Relaxed structures: Fm-3m Al(110) on P-4m2 AlInP2(112) [zincblende (110)]

4 cells of Al(110) on 1 of AlInP2(112), with [1-10] along [1-10]; the film is strained by +0.8% and +0.5% in the plane and −0.3% along its normal. The learned potential PET-MAD placed the film on the substrate, for up to three pairs of terminations. DFT then relaxed up to 6 Å on each side of the interface, with the rest of the substrate held and the rest of the film rigid, and the same atoms of each slab alone.

The interface (Al45In9P18), relaxed in r2SCAN+rVV10:
72
Lattice="5.6563 0 0 0 8.0216 0 0 0 43.2" pbc="T T F"
P 4.181 5.844 6.825
P 3.98 2.04 6.987
In 5.264 7.989 7.504
Al 5.234 3.911 7.55
Al 2.815 1.945 9.048
P 1.394 3.85 9.026
In 2.826 5.938 9.001
P 1.422 0.022 9.219
P 4.225 1.855 11.002
In 5.631 3.963 11.144
Al 5.641 7.956 11.135
P 4.2 6.053 11.171
P 1.414 7.875 13.026
In 2.828 1.949 13.116
Al 2.828 5.96 13.116
P 1.414 4.045 13.206
P 4.242 5.881 15.031
Al 0 3.966 15.121
In 0 7.977 15.121
P 4.242 2.051 15.211
P 1.414 3.887 17.036
Al 2.828 1.972 17.126
In 2.828 5.983 17.126
P 1.414 0.057 17.216
P 4.228 1.888 19.042
In 0.008 3.962 19.145
Al 5.648 8.008 19.13
P 4.269 6.072 19.2
P 1.407 7.917 21.043
Al 2.793 6.017 21.052
In 2.842 1.973 21.162
P 1.444 4.085 21.239
P 4.142 5.946 22.98
P 4.466 2.066 23.125
Al 0.023 4.137 23.15
In 0.212 7.854 23.293
Al 3.62 1.747 25.293
Al 0.912 5.639 25.304
Al 3.638 5.71 25.269
Al 0.909 1.706 25.377
Al 5.13 3.7 26.641
Al 2.339 7.706 26.641
Al 5.133 7.696 26.6
Al 2.34 3.717 26.68
Al 0.905 1.683 28.147
Al 3.725 1.677 28.142
Al 0.889 5.709 28.111
Al 3.722 5.708 28.159
Al 5.141 3.691 29.533
Al 5.146 7.705 29.532
Al 2.31 3.695 29.554
Al 2.301 7.703 29.552
Al 0.875 1.693 31.036
Al 3.704 1.693 31.036
Al 0.875 5.704 31.036
Al 3.704 5.704 31.036
Al 2.29 3.697 32.467
Al 5.118 3.697 32.467
Al 2.29 7.708 32.467
Al 5.118 7.708 32.467
Al 0.876 1.692 33.828
Al 3.704 1.692 33.828
Al 0.876 5.703 33.828
Al 3.704 5.703 33.828
Al 2.288 3.697 35.293
Al 5.116 3.697 35.293
Al 2.288 7.708 35.293
Al 5.116 7.708 35.293
Al 0.874 1.69 36.593
Al 3.703 1.69 36.593
Al 0.874 5.7 36.593
Al 3.703 5.7 36.593

The strained slab of Fm-3m Al(110) alone (Al36), relaxed in r2SCAN+rVV10:
36
Lattice="5.6563 0 0 0 8.0216 0 0 0 25.6" pbc="T T F"
Al 0.916 1.698 7.149
Al 3.744 1.698 7.149
Al 0.916 5.709 7.149
Al 3.744 5.709 7.149
Al 2.33 3.704 8.435
Al 5.158 3.704 8.435
Al 2.33 7.715 8.435
Al 5.158 7.715 8.435
Al 0.916 1.699 9.919
Al 3.744 1.699 9.918
Al 0.916 5.71 9.918
Al 3.744 5.709 9.918
Al 2.33 3.704 11.312
Al 5.158 3.704 11.312
Al 2.33 7.715 11.312
Al 5.158 7.715 11.312
Al 0.915 1.699 12.794
Al 3.743 1.699 12.794
Al 0.915 5.71 12.794
Al 3.743 5.71 12.794
Al 2.33 3.703 14.224
Al 5.158 3.703 14.224
Al 2.33 7.714 14.224
Al 5.158 7.714 14.224
Al 0.916 1.698 15.586
Al 3.744 1.698 15.586
Al 0.916 5.709 15.586
Al 3.744 5.709 15.586
Al 2.328 3.703 17.051
Al 5.156 3.703 17.051
Al 2.328 7.714 17.051
Al 5.156 7.714 17.051
Al 0.914 1.696 18.351
Al 3.742 1.696 18.351
Al 0.914 5.707 18.351
Al 3.742 5.707 18.351
